Relaxed crystal structures

GdNiIn2 (Cmcm), relaxed in r2SCAN:
{"group": "Cmcm", "cell": {"a": 4.352, "b": 10.469, "c": 7.334}, "sites": [["Gd", "4c", 0, 0.0663, 0.25], ["Ni", "4c", 0, 0.7874, 0.25], ["In", "8f", 0, 0.3544, 0.0502]]}

ScNiSi2 (Cmcm), relaxed in r2SCAN:
{"group": "Cmcm", "cell": {"a": 3.851, "b": 9.54, "c": 6.123}, "sites": [["Sc", "4c", 0, 0.0745, 0.25], ["Ni", "4c", 0, 0.7947, 0.25], ["Si", "8f", 0, 0.3705, 0.0521]]}

ScNi2Si (Cmcm), relaxed in r2SCAN:
{"group": "Cmcm", "cell": {"a": 3.5, "b": 9.44, "c": 6.54}, "sites": [["Sc", "4c", 0, 0.0519, 0.25], ["Si", "4c", 0, 0.7704, 0.25], ["Ni", "8f", 0, 0.3542, 0.0547]]}

LuNi2Si (Cmcm), relaxed in r2SCAN:
{"group": "Cmcm", "cell": {"a": 3.577, "b": 9.804, "c": 6.603}, "sites": [["Lu", "4c", 0, 0.0521, 0.25], ["Si", "4c", 0, 0.7713, 0.25], ["Ni", "8f", 0, 0.3466, 0.0567]]}

HfNiBe2 (Cmcm), relaxed in r2SCAN:
{"group": "Cmcm", "cell": {"a": 3.857, "b": 8.644, "c": 5.786}, "sites": [["Hf", "4c", 0, 0.0856, 0.25], ["Ni", "4c", 0, 0.7955, 0.25], ["Be", "8f", 0, 0.3709, 0.0643]]}

YNiPt2 (Cmcm), relaxed in r2SCAN:
{"group": "Cmcm", "cell": {"a": 3.971, "b": 9.624, "c": 7.102}, "sites": [["Y", "4c", 0, 0.0585, 0.25], ["Ni", "4c", 0, 0.7696, 0.25], ["Pt", "8f", 0, 0.3582, 0.056]]}

ZrNiGa2 (Cmcm), relaxed in r2SCAN:
{"group": "Cmcm", "cell": {"a": 4.059, "b": 9.558, "c": 6.302}, "sites": [["Zr", "4c", 0, 0.0766, 0.25], ["Ni", "4c", 0, 0.7929, 0.25], ["Ga", "8f", 0, 0.3669, 0.0506]]}
